Relaxed structures from a DFT study of an O vacancy holding one H in amorphous InGaZnO4 (cooled at 270 K/ps)

They can include metastable forms and reference structures, such as a clean host or a free molecule. Learned potentials proposed many of the starting structures, and made any amorphous part.

A periodic cell (Ga24HIn24O95Zn24, charge +1), relaxed in r2SCAN:
168
Lattice="13.0094 0 0 0 13.0094 0 0 0 13.0094" pbc="T T T"
Zn 0.557 6.562 0.004
In 0.706 12.032 0.009
O 7.339 2.753 0.08
O 6.802 10.222 0.059
O 8.86 7.948 0.239
Ga 8.198 11.372 0.396
O 3.336 2.507 0.465
O 3.308 6.046 0.587
Zn 3.753 8.141 0.593
O 11.943 3.609 0.705
O 12.796 10.014 0.711
O 8.219 0.112 0.807
In 5.386 5.696 0.802
O 11.629 12.513 0.952
O 7.454 5.488 1.225
Zn 10.647 7.408 1.222
O 5.556 7.69 1.466
O 4.152 12.887 1.528
In 7.361 8.877 1.621
O 8.974 10.401 1.75
In 11.055 10.674 1.822
O 1.292 12.186 1.94
Ga 10.908 4.213 2.022
O 0.873 6.944 1.957
O 10.104 5.839 2.149
Zn 0.446 8.845 2.115
In 7.308 3.48 2.164
O 5.089 4.107 2.218
O 3.529 9.238 2.154
In 2.975 11.185 2.415
In 3.128 2.853 2.457
O 9.48 3.084 2.546
Zn 2.59 6.034 2.457
O 11.299 8.683 2.543
O 1.136 1.94 2.577
Zn 7.969 0.278 2.752
In 12.761 0.305 2.791
O 6.72 1.758 3.066
Zn 8.573 6.109 3.204
O 6.63 11.981 3.219
In 5.172 0.415 3.291
Ga 4.785 8.347 3.292
O 2.07 4.38 3.452
O 12.133 4.45 3.513
O 6.518 8.954 3.518
Zn 0.103 6.254 3.609
O 4.109 6.615 3.635
O 1.245 9.899 3.558
Ga 0.42 3.155 3.735
O 11.416 11.658 3.654
Zn 5.434 5.095 3.906
O 11.827 1.784 4.02
O 7.39 4.824 3.985
Ga 10.023 2.183 4.072
O 9.242 0.541 4.152
O 3.681 1.785 4.214
O 3.76 11.998 4.164
O 8.964 7.788 4.254
Ga 10.77 8.322 4.301
Zn 6.989 10.585 4.392
O 11.654 6.776 4.721
Zn 2.399 0.382 4.833
Ga 2.112 8.869 4.835
O 0.588 12.849 4.835
O 1.448 7.181 4.938
Ga 10.071 12.097 4.905
O 3.977 9.059 4.966
In 12.965 10.899 5.102
Zn 10.888 5.059 5.252
O 8.763 10.872 5.289
Zn 3.151 6.178 5.406
O 11.754 9.337 5.448
O 1.011 2.619 5.465
O 9.853 3.29 5.545
O 4.611 4.536 5.534
In 3.082 3.193 5.74
Zn 8.098 4.209 5.761
Zn 12.398 1.069 5.884
Ga 8.272 7.347 5.93
In 3.955 11.029 6.009
O 1.683 10.132 6.193
O 9.205 5.816 6.331
O 6.502 6.954 6.273
O 6.19 10.378 6.343
Zn 12.694 7.515 6.377
O 11.095 12.598 6.354
O 2.134 4.907 6.629
O 3.022 12.805 6.607
O 12.058 5.2 6.817
Ga 8.018 10.455 6.915
O 6.891 3.522 7.078
O 4.035 6.81 7.128
In 5.232 8.504 7.108
In 0.418 3.79 7.163
In 5.658 5.212 7.272
O 8.327 8.673 7.264
O 12.031 2.205 7.508
Zn 10.047 2.795 7.519
O 11.217 7.824 7.607
O 2.776 2.314 7.753
O 3.792 9.955 7.778
O 1.122 7.844 7.873
Ga 1.726 9.582 8.037
Zn 10.044 12.823 7.969
In 10.626 5.949 8.145
Ga 2.591 0.507 8.19
O 8.963 1.389 8.279
In 2.391 6.282 8.305
O 8.652 11.456 8.291
O 12.993 10.405 8.448
In 6.97 2.021 8.512
O 9.667 4.2 8.784
O 4.335 4.636 8.925
Zn 11.765 8.945 8.936
O 1.317 4.478 9.068
O 6.965 5.771 9.13
In 7.766 7.797 9.074
O 0.978 0.352 9.199
Ga 2.959 3.47 9.164
Zn 12.173 1.609 9.336
O 5.702 8.231 9.324
O 3.723 12.835 9.439
Zn 4.001 10.877 9.536
Ga 12.914 11.83 9.547
O 11.292 12.85 9.611
O 9.437 6.845 9.719
O 2.325 9.866 9.835
Ga 5.402 0.367 9.983
Ga 8.399 4.753 9.976
O 11.976 5.918 9.962
H 8.616 0.982 10.177
O 3.17 6.771 10.229
In 7.947 11.468 10.203
O 7.248 3.265 10.31
In 5.198 6.132 10.303
O 5.838 11.498 10.287
Ga 0.121 4.646 10.508
O 7.958 9.368 10.516
O 12.275 3.026 10.623
O 2.691 2.718 10.778
O 11.14 8.724 10.798
O 8.113 0.516 10.887
Ga 2.613 8.404 10.919
Zn 1.605 1.139 11.039
Ga 10.753 6.678 11.097
O 12.715 11.251 11.305
In 6.03 9.142 11.398
O 5.204 1.269 11.676
Ga 6.092 2.95 11.721
O 9.183 5.309 11.654
Zn 9.495 9.189 11.714
In 11.046 12.641 11.835
O 5.039 4.498 11.919
O 6.465 6.951 11.878
O 4.068 8.976 11.927
Zn 12.659 9.211 11.934
O 9.4 11.223 11.906
O 1.052 4.966 12.042
O 12.931 0.926 12.085
O 1.264 8.17 12.103
O 2.498 12.815 12.143
O 10.246 1.564 12.157
In 2.924 4.208 12.318
Ga 11.876 2.468 12.366
Ga 8.485 1.431 12.574
Ga 8.081 6.312 12.693
O 11.635 6.904 12.704
Ga 3.831 0.762 12.958

A periodic cell (Ga24HIn24O95Zn24, charge +1), relaxed in HSE06:
168
Lattice="13.0094 0 0 0 13.0094 0 0 0 13.0094" pbc="T T T"
O 6.81 10.226 0.036
In 0.696 12.05 0.026
O 7.34 2.737 0.076
O 8.839 7.941 0.231
Ga 8.211 11.37 0.374
O 3.317 2.516 0.484
O 3.316 6.043 0.579
Zn 3.784 8.16 0.582
O 11.909 3.603 0.698
O 12.779 10.018 0.716
O 8.209 0.101 0.802
In 5.371 5.682 0.815
O 11.637 12.508 0.96
O 7.426 5.456 1.185
Zn 10.627 7.397 1.22
O 5.568 7.681 1.446
O 4.154 12.906 1.547
In 7.352 8.886 1.584
O 8.986 10.393 1.715
In 11.055 10.675 1.828
Ga 10.897 4.21 2.027
O 0.87 6.943 1.952
O 1.288 12.166 1.951
Zn 0.433 8.839 2.111
O 3.567 9.275 2.136
In 7.308 3.482 2.155
O 5.077 4.103 2.22
O 10.088 5.832 2.158
Zn 2.596 6.045 2.447
In 2.994 11.204 2.413
In 3.108 2.856 2.468
O 11.282 8.682 2.543
O 1.131 1.928 2.592
O 9.475 3.086 2.557
Zn 7.946 0.283 2.751
In 12.768 0.295 2.807
O 6.703 1.77 3.048
In 5.163 0.435 3.309
Zn 8.588 6.11 3.251
Ga 4.795 8.358 3.279
O 6.609 12.01 3.276
O 2.05 4.385 3.428
O 12.125 4.435 3.514
O 6.53 8.965 3.474
Zn 0.12 6.232 3.612
O 4.125 6.626 3.62
O 1.255 9.881 3.552
Ga 0.412 3.144 3.741
O 11.419 11.649 3.658
Zn 5.427 5.081 3.905
O 11.827 1.773 4.022
O 7.386 4.819 3.977
O 9.255 0.531 4.122
Ga 10.024 2.175 4.072
O 3.669 1.798 4.221
O 3.751 12.006 4.17
O 8.979 7.782 4.293
Ga 10.785 8.309 4.304
Zn 6.996 10.577 4.392
O 11.677 6.772 4.726
Ga 2.128 8.862 4.828
O 0.579 12.835 4.846
Zn 2.395 0.376 4.855
O 1.478 7.175 4.918
O 3.985 9.071 4.946
Ga 10.069 12.099 4.905
In 12.989 10.877 5.063
Zn 10.894 5.056 5.267
O 8.765 10.875 5.298
Zn 3.164 6.177 5.403
O 11.772 9.335 5.436
O 1.02 2.631 5.469
O 9.844 3.273 5.546
O 4.601 4.538 5.539
In 3.084 3.193 5.757
Zn 8.095 4.198 5.761
Zn 12.38 1.059 5.892
Ga 8.287 7.344 5.965
In 3.959 11.02 5.999
O 1.684 10.12 6.184
O 9.21 5.806 6.331
O 6.518 6.957 6.314
O 6.196 10.358 6.345
Zn 12.694 7.536 6.378
O 11.058 12.625 6.358
O 2.139 4.899 6.64
O 3.027 12.788 6.62
O 12.041 5.173 6.838
Ga 8.019 10.449 6.917
O 6.872 3.529 7.082
O 4.043 6.814 7.124
In 5.24 8.502 7.129
In 0.42 3.795 7.16
In 5.652 5.217 7.274
O 8.335 8.673 7.287
O 12.046 2.211 7.516
Zn 10.053 2.801 7.531
O 11.227 7.814 7.616
O 2.803 2.31 7.757
O 3.802 9.955 7.758
O 1.144 7.836 7.853
Ga 1.724 9.576 8.029
Zn 10.024 12.831 7.982
Ga 2.604 0.508 8.194
In 10.632 5.952 8.159
O 8.95 1.403 8.293
In 2.402 6.282 8.295
O 8.636 11.458 8.291
In 6.962 2.029 8.511
O 13.003 10.401 8.47
O 9.655 4.218 8.782
O 4.334 4.645 8.922
Zn 11.749 8.951 8.942
O 1.318 4.478 9.062
O 6.963 5.776 9.144
In 7.767 7.792 9.087
O 0.992 0.348 9.204
Ga 2.96 3.476 9.162
Zn 12.188 1.602 9.339
O 5.715 8.236 9.315
O 3.729 12.841 9.444
Zn 4.007 10.884 9.515
Ga 12.923 11.832 9.555
O 11.304 12.845 9.616
O 9.454 6.88 9.717
O 2.341 9.854 9.813
Ga 5.402 0.375 9.993
Ga 8.385 4.744 9.975
O 11.968 5.898 9.973
H 8.589 0.983 10.172
O 3.185 6.784 10.204
In 7.935 11.471 10.194
O 7.235 3.266 10.309
In 5.196 6.13 10.302
O 5.843 11.51 10.28
Ga 0.128 4.638 10.508
O 7.948 9.379 10.508
O 12.282 3.022 10.63
O 2.685 2.733 10.777
O 11.147 8.731 10.809
O 8.101 0.512 10.883
Ga 2.62 8.405 10.908
Zn 1.611 1.139 11.05
Ga 10.751 6.672 11.098
O 12.729 11.269 11.316
In 6.035 9.134 11.387
O 9.16 5.328 11.632
O 5.191 1.279 11.686
Ga 6.091 2.951 11.726
Zn 9.489 9.192 11.695
In 11.056 12.637 11.835
O 5.034 4.497 11.922
O 6.459 6.965 11.851
O 4.078 8.979 11.906
Zn 12.67 9.227 11.935
O 9.4 11.236 11.884
O 1.068 4.97 12.031
O 12.924 0.927 12.089
O 1.266 8.171 12.079
O 10.241 1.541 12.16
O 2.489 12.831 12.179
In 2.925 4.202 12.324
Ga 11.861 2.461 12.363
Ga 8.479 1.414 12.571
Ga 8.055 6.312 12.679
O 11.621 6.897 12.705
Ga 3.83 0.775 12.976
Zn 0.551 6.567 13.001
